Relaxed structures: Fm-3m TiN(100) on I4/mmm Ca4Sb2O(001)

5 cells of TiN(100) on 2 of Ca4Sb2O(001), with [031] along [1-10]; the film is strained by −1.1% and −1.1% in the plane and +0.6% along its normal. The learned potential PET-MAD placed the film on the substrate, for up to three pairs of terminations. DFT then relaxed up to 6 Å on each side of the interface, with the rest of the substrate held and the rest of the film rigid, and the same atoms of each slab alone.

The interface (24 Ca, 30 N, 6 O, 12 Sb and 30 Ti atoms), relaxed in r2SCAN+rVV10:
102
Lattice="4.679 4.679 0 -4.679 4.679 0 0 0 48" pbc="T T F"
Ca 0 0 6.608
Ca 0 4.679 6.608
Sb 2.336 2.341 6.844
Sb 2.336 7.02 6.844
Ca 0.001 2.338 9.134
Ca -2.341 4.676 9.133
O 0 4.677 9.077
Ca 2.338 4.676 9.133
Ca 0.001 7.017 9.134
O 0 9.356 9.077
Sb -2.339 2.34 11.401
Sb 2.339 2.339 11.401
Ca 0 0 11.823
Ca 0 4.679 11.823
Ca -2.339 2.34 14.577
Ca 2.339 2.339 14.577
Sb 0 0 14.999
Sb 0 4.679 14.999
O -2.339 2.34 17.263
Ca 0 2.339 17.263
O 2.339 2.339 17.263
Ca -2.339 4.679 17.263
Ca 2.339 4.679 17.263
Ca 0 7.019 17.263
Sb 0 0 19.527
Sb 0 4.679 19.527
Ca -2.339 2.34 19.949
Ca 2.339 2.339 19.949
Ca 0 0 22.703
Ca 0 4.679 22.703
Sb -2.339 2.34 23.125
Sb 2.339 2.339 23.125
Ca 0 7.019 25.314
Ca 0 2.339 25.437
O -4.663 4.672 25.388
Ca -2.34 4.679 25.367
O -0.016 4.685 25.39
Ca 2.34 4.679 25.385
Sb 2.329 2.399 27.648
Sb 2.35 6.959 27.648
Ca -0.088 4.885 28
Ca 0.088 9.152 28.003
N -0.457 5.584 30.558
N 0.451 8.469 30.556
N 2.336 4.686 30.708
Ti 1.433 6.573 30.739
Ti -1.44 7.479 30.74
N 1.378 1.871 30.768
N -1.384 2.824 30.767
Ti -2.342 4.687 30.839
Ti -0.493 0.981 30.902
Ti 0.486 3.714 30.904
N -2.343 4.687 32.829
Ti -0.46 5.64 32.822
N 1.398 6.557 32.806
N -1.405 7.496 32.806
Ti 0.453 8.413 32.821
N -0.468 0.943 32.86
Ti 1.422 1.873 32.885
Ti -1.429 2.821 32.885
N 0.462 3.752 32.861
Ti 2.337 4.687 32.862
Ti -0.478 0.941 34.939
Ti 0.473 3.753 34.939
Ti -2.343 4.687 34.925
Ti 1.396 6.562 34.921
Ti -1.402 7.49 34.92
N 1.402 1.878 34.998
N -1.408 2.817 34.998
N 2.337 4.687 34.989
N -0.471 5.623 34.972
N 0.465 8.43 34.971
N -0.47 0.943 37.069
Ti 1.401 1.88 37.102
Ti -1.407 2.816 37.102
N 0.466 3.75 37.069
N -2.341 4.686 37.069
Ti 2.337 4.688 37.102
Ti -0.471 5.624 37.102
N 1.402 6.557 37.069
N -1.405 7.493 37.069
Ti 0.465 8.431 37.102
Ti -0.473 0.943 39.186
N 1.401 1.878 39.208
N -1.407 2.813 39.208
Ti 0.463 3.75 39.186
Ti -2.344 4.686 39.186
N 2.337 4.685 39.208
N -0.471 5.621 39.208
Ti 1.399 6.557 39.186
Ti -1.409 7.493 39.186
N 0.465 8.428 39.208
Ti 1.4 1.878 41.2
Ti -1.407 2.814 41.2
Ti 2.336 4.686 41.2
Ti -0.471 5.621 41.2
Ti 0.465 8.429 41.2
N -0.471 0.944 41.396
N 0.465 3.751 41.396
N -2.342 4.687 41.396
N 1.401 6.558 41.396
N -1.406 7.494 41.396

The strained slab of Fm-3m TiN(100) alone (30 N and 30 Ti atoms), relaxed in r2SCAN+rVV10:
60
Lattice="4.679 4.679 0 -4.679 4.679 0 0 0 24" pbc="T T F"
N 1.402 1.881 6.642
N -1.405 2.817 6.642
N 2.338 4.689 6.642
N -0.469 5.625 6.642
N 0.467 8.432 6.643
Ti -0.469 0.946 6.827
Ti 0.467 3.753 6.827
Ti -2.34 4.689 6.827
Ti 1.403 6.56 6.827
Ti -1.405 7.496 6.827
N -0.469 0.946 8.805
Ti 1.403 1.881 8.845
Ti -1.405 2.818 8.845
N 0.467 3.753 8.805
N -2.34 4.689 8.805
Ti 2.339 4.689 8.845
Ti -0.469 5.625 8.845
N 1.403 6.561 8.806
N -1.405 7.496 8.805
Ti 0.467 8.432 8.845
Ti -0.468 0.946 10.898
Ti 0.467 3.753 10.898
Ti -2.34 4.689 10.898
Ti 1.403 6.561 10.898
Ti -1.404 7.497 10.898
N 1.403 1.882 10.967
N -1.404 2.817 10.967
N 2.339 4.689 10.967
N -0.469 5.625 10.967
N 0.468 8.432 10.967
N -0.468 0.945 13.047
N 0.468 3.752 13.047
N -2.339 4.688 13.047
N 1.404 6.56 13.047
N -1.404 7.495 13.047
Ti 1.403 1.883 13.08
Ti -1.405 2.819 13.08
Ti 2.338 4.69 13.08
Ti -0.469 5.626 13.08
Ti 0.467 8.433 13.08
Ti -0.471 0.945 15.164
N 1.403 1.88 15.186
N -1.405 2.816 15.186
Ti 0.465 3.752 15.164
Ti -2.342 4.688 15.164
N 2.338 4.687 15.186
N -0.469 5.623 15.186
Ti 1.401 6.56 15.164
Ti -1.407 7.495 15.164
N 0.467 8.431 15.186
Ti 1.402 1.88 17.179
Ti -1.405 2.816 17.179
Ti 2.338 4.688 17.179
Ti -0.469 5.624 17.179
Ti 0.466 8.431 17.179
N -0.469 0.946 17.374
N 0.467 3.753 17.374
N -2.34 4.689 17.374
N 1.403 6.561 17.374
N -1.405 7.496 17.374
